Relaxed surfaces of AlInK2Se4 (I-42m)

Miller indices refer to the conventional cell with roughly a = 8.1 Å, c = 6.6 Å. A slab's termination, or an adsorbate's site, needn't be the most stable one. Unless it was free, the lattice is the bulk crystal's, which may come from another functional.

A (110) slab (3 Al, 3 In, 6 K and 12 Se atoms), relaxed in r2SCAN+rVV10:
24
Lattice="6.573 0 0 3.1807 5.7522 0 0 0 32.5453" pbc="T T F"
K 7.308 4.246 8.086
Se 3.99 4.462 8.686
Al 0.036 0.017 10.592
Se 4.204 0.358 10.624
Se 7.387 2.293 10.6
In 4.827 2.866 10.6
Se 3.963 4.439 12.475
K 2.434 1.442 13.44
K 7.313 4.315 13.436
Se 5.652 1.558 14.392
In 6.567 0.004 16.273
Al 4.876 2.878 16.273
Se 2.477 3.244 16.273
Se 5.713 5.155 16.273
Se 5.652 1.558 18.154
K 2.434 1.442 19.106
K 7.313 4.315 19.109
Se 3.963 4.439 20.071
Se 4.204 0.358 21.921
Se 7.387 2.293 21.945
In 4.827 2.866 21.945
Al 0.036 0.017 21.953
Se 3.99 4.462 23.86
K 7.308 4.246 24.459

A (211) slab (4 Al, 4 In, 8 K and 16 Se atoms), relaxed in r2SCAN+rVV10 with the first 16 atoms held:
32
Lattice="6.573 0 0 1.4845 10.3201 0 0 0 26.6052" pbc="T T F"
Al 0 0 10.936
K 0.742 5.16 10.936
Se 4.175 0.306 11.136
Se 3.96 4.736 11.795
Se 2.263 8.184 11.783
Se 0.84 1.903 12.184
In 4.877 2.405 12.514
K 5.619 7.565 12.514
Al 3.181 4.809 14.092
K 3.923 9.969 14.092
Se 0.782 5.115 14.292
Se 3.96 2.674 14.939
Se 7.14 9.546 14.951
Se 4.021 6.712 15.34
K 0.742 2.054 15.669
In 1.485 7.214 15.669
K 4.34 0.118 7.761
Se 2.386 5.808 8.007
Se 5.576 3.293 8.419
Al 4.645 5.337 8.416
Se 2.319 10.271 8.633
Se 5.654 7.378 9.058
K 2.361 2.719 9.344
In 3.095 7.917 9.34
K 5.741 4.556 17.312
Al 6.422 9.612 17.259
Se 4.022 9.978 17.395
Se 7.085 7.461 18.104
In 3.415 1.933 18.187
Se 2.397 4.142 18.327
Se 5.824 1.166 18.49
K 3.649 7.168 18.917

A (100) slab (3 Al, 3 In, 6 K and 12 Se atoms), relaxed in r2SCAN+rVV10:
24
Lattice="6.678 0 0 0 8.007 0 0 0 26.2257" pbc="T T F"
Se 1.526 1.379 7.762
Se 5.152 6.627 7.762
Al 0 0 9.032
In 3.339 0 9.001
K 3.339 4.003 9.143
K 0 4.003 9.244
Se 5.135 1.344 10.363
Se 1.543 6.663 10.363
Se 1.807 2.664 11.796
Se 4.871 5.343 11.796
K 0 0 13.113
K 3.339 0 13.113
In 0 4.003 13.113
Al 3.339 4.003 13.113
Se 4.871 2.664 14.43
Se 1.807 5.343 14.43
Se 1.543 1.344 15.863
Se 5.135 6.663 15.863
K 0 4.003 16.982
K 3.339 4.003 17.083
Al 0 0 17.194
In 3.339 0 17.224
Se 5.152 1.379 18.464
Se 1.526 6.627 18.464

A (101) slab (3 Al, 3 In, 6 K and 12 Se atoms), relaxed in r2SCAN+rVV10 with the first 8 atoms held:
24
Lattice="6.573 0 0 1.6962 6.3504 0 0 0 29.2425" pbc="T T F"
Se 2.398 0.166 12.908
Al 0 0 13.234
K 4.135 3.175 13.234
Se 7.49 4.076 13.561
Se 5.794 1.078 15.263
K 2.438 1.873 15.799
In 6.573 5.048 15.799
Se 4.036 4.776 16.334
Se 5.804 2.768 7.598
K 7.787 5.773 7.608
Se 2.732 0.223 8.481
Al 3.886 2.268 8.629
Se 2.677 3.627 10.148
In 1.672 1.243 10.646
K 5.978 4.462 10.566
Se 5.733 1.012 11.187
Se 7.255 3.938 18.082
K 0.577 0.54 18.424
Al 4.863 3.784 18.389
Se 4.038 1.513 18.668
Se 4.007 4.911 20.346
In 2.631 2.746 20.428
K 7.063 5.595 21.44
Se 0.624 2.201 21.672

A (301) slab (5 Al, 5 In, 10 K and 20 Se atoms), relaxed in r2SCAN+rVV10 with the first 14 atoms held:
40
Lattice="8.007 0 0 4.0035 10.7874 0 0 0 27.9423" pbc="T T F"
K 4.003 6.201 12.062
Al 8.007 6.201 12.062
Se 5.333 0.684 12.737
Se 6.678 4.284 12.727
K 4.003 9.302 13.301
In 8.007 9.302 13.301
Se 2.674 3.532 13.875
Se 9.336 7.132 13.865
Al 4.003 1.615 14.54
K 8.007 1.615 14.54
Se 5.333 6.885 15.215
Se 6.678 10.485 15.206
In 4.003 4.715 15.779
K 8.007 4.715 15.779
K 7.889 4.782 7.478
Se 5.493 10.06 7.742
Se 5.061 5.468 8.633
Se 6.731 1.975 8.896
In 4.863 7.882 8.909
Al 0.119 0.113 9.538
K 8.186 10.417 9.537
Se 10.908 8.944 10.25
Se 9.366 5.288 10.286
K 4.067 3.108 10.744
In 8.036 3.123 10.858
Se 1.457 1.011 11.353
Se 6.67 8.098 11.393
Se 5.352 2.569 16.333
Se 10.579 9.657 16.372
Al 3.963 7.777 16.998
K 7.916 7.798 17.073
Se 2.602 5.891 17.624
Se 1.109 2.176 17.681
K 3.787 0.504 18.304
In 11.856 10.77 18.333
Al 7.239 2.998 18.876
Se 5.254 8.674 18.875
Se 6.901 5.209 18.999
Se 6.402 1.196 20.131
K 4.198 5.879 20.354

A (312) slab (6 Al, 6 In, 12 K and 24 Se atoms), relaxed in r2SCAN+rVV10 with the first 18 atoms held:
48
Lattice="6.573 0 0 -0.2117 16.1423 0 0 0 27.6652" pbc="T T F"
K 0.742 5.06 11.815
K 3.923 13.132 11.815
Se 0.84 1.622 12.403
Se 3.96 4.477 12.575
In 4.877 2.05 12.824
Al 1.485 10.121 12.824
Se 5.659 10.382 13.08
Se 2.263 7.861 13.237
K 5.619 7.11 13.833
K 2.227 15.181 13.833
Se 2.325 11.743 14.42
Se 5.444 14.598 14.593
Al 3.181 4.1 14.841
In 6.361 12.171 14.841
Se 0.782 4.36 15.098
Se 3.96 1.84 15.255
K 0.742 1.089 15.85
K 3.923 9.16 15.85
K 4.49 0.722 7.618
Se 4.025 13.569 8.193
Se 0.93 0.43 8.554
Se 5.588 3.75 8.989
Se 2.38 6.28 9.065
In 1.967 14.413 9.15
Al 4.646 5.76 9.372
K 5.654 10.887 9.573
K 2.395 3.015 9.756
Se 5.635 7.631 10.417
Se 2.241 10.543 10.557
Al 0.013 0.027 10.784
In 3.066 8.11 10.773
Se 4.194 0.271 11.016
Se 0.563 13.907 11.23
Se 4.032 5.709 16.461
Se 0.568 8.531 16.604
In 1.517 6.106 16.877
Al 4.752 14.178 16.877
Se 2.34 14.476 17.091
Se 5.463 11.92 17.273
K 5.7 3.144 17.984
K 2.12 11.35 18.151
In 3.388 0.418 18.31
Se 5.608 15.806 18.445
Al 5.9 7.794 18.47
Se 2.392 2.588 18.846
Se 3.977 8.619 19.246
Se 0.406 5.86 19.275
K 3.534 5.508 20.088

A (201) slab (6 Al, 6 In, 12 K and 24 Se atoms), relaxed in r2SCAN+rVV10:
48
Lattice="8.007 0 0 0 15.5723 0 0 0 24.8478" pbc="T T F"
K 0.219 0.529 6.886
K 3.742 8.116 6.997
Se 1.337 3.627 7.75
Se 2.738 11.161 7.923
Se 3.105 0.238 8.015
Se 0.83 7.762 8.015
Al 0.399 5.635 8.536
In 3.354 13.501 8.771
Se 6.685 0.636 9.646
K 4.054 3.077 9.636
Se 5.422 8.686 9.592
K 7.987 10.884 9.623
In 0.063 2.802 9.913
Al 4.021 10.613 9.923
Se 6.748 5.042 10.104
Se 5.262 12.645 10.29
Se 1.388 13.589 11.156
Se 2.742 5.575 11.391
K 0.065 7.869 11.459
Al 0.048 15.569 11.526
K 4.072 0.091 11.565
In 4.036 7.806 11.599
Se 2.641 9.988 11.801
Se 1.395 1.969 11.955
Se 5.399 2.953 12.893
Se 6.644 10.507 13.046
In 0.033 12.688 13.249
K 0.069 4.831 13.283
Al 4.052 4.925 13.322
K 4.069 12.626 13.388
Se 6.745 14.92 13.457
Se 5.392 6.905 13.691
Se 1.259 7.849 14.558
Se 2.745 15.453 14.744
In 4.066 2.12 14.935
Al 0.018 9.881 14.925
K 0.051 1.846 15.212
Se 2.681 4.286 15.202
K 3.983 9.61 15.225
Se 1.418 11.809 15.256
In 7.358 6.993 16.077
Al 4.402 14.86 16.312
Se 7.109 4.684 16.833
Se 4.833 12.733 16.833
Se 6.742 9.334 16.925
Se 5.34 1.295 17.098
K 7.745 12.379 17.851
K 4.222 4.393 17.962

A (413) slab (8 Al, 8 In, 16 K and 32 Se atoms), relaxed in r2SCAN+rVV10 with the first 24 atoms held:
64
Lattice="6.573 0 0 -1.9078 22.2554 0 0 0 27.9986" pbc="T T F"
Al 3.181 3.717 12.17
K 2.227 14.845 12.17
Se 3.96 1.429 12.377
Se 0.782 3.953 12.449
Se 2.325 11.367 12.444
K 0.742 0.627 12.902
In -0.212 11.755 12.902
Se -1.129 14.195 12.874
K 3.923 8.665 13.633
Al 2.969 19.793 13.633
Se 3.748 17.505 13.84
Se 4.021 5.187 13.907
Se 0.571 20.029 13.913
Se 0.567 8.015 14.337
In 1.485 5.575 14.365
K 0.531 16.703 14.365
K 5.619 2.486 15.097
Al 4.665 13.613 15.097
Se 5.444 11.325 15.304
Se 2.267 13.85 15.376
Se 3.809 21.263 15.37
Se 2.263 1.836 15.801
K 2.227 10.523 15.829
In 1.273 21.651 15.829
Se -1.105 19.878 7.891
K 2.286 18.877 8.043
Se 4.156 0.134 8.082
Al 4.508 21.839 8.396
K 0.965 4.658 9.147
Se 0.609 13.774 9.292
Se 0.803 1.398 9.58
K 4 12.74 9.595
Se 3.911 16.205 9.597
Se 4.033 4.293 9.941
Al -0.379 15.694 9.858
In 4.798 1.816 9.95
Se 2.237 7.634 10.634
K 0.584 20.902 10.622
Se 0.61 17.511 11.013
Se 5.592 10.084 11.054
Al 1.301 9.567 11.267
K 5.591 6.733 11.425
In 4.624 17.963 11.387
Se 3.733 20.366 11.417
Al -0.185 7.431 16.585
K -1.084 18.668 16.632
In 3.147 15.868 16.717
Se 0.584 5.165 16.784
Se 3.981 7.687 16.807
Se -0.987 15.109 16.763
K 3.822 4.431 17.381
Se 2.129 17.903 17.565
Al 1.489 1.249 18.024
Se 5.654 1.524 18.215
Se 0.683 8.958 18.248
In 4.793 9.671 18.213
Se 0.271 21.197 18.226
K 0.453 12.59 18.411
Se 3.772 11.752 18.916
K 3.402 20.691 18.944
In -0.117 3.488 19.663
Se 2.304 2.688 19.772
K 2.079 6.42 19.96
Se 5.413 5.584 20.315
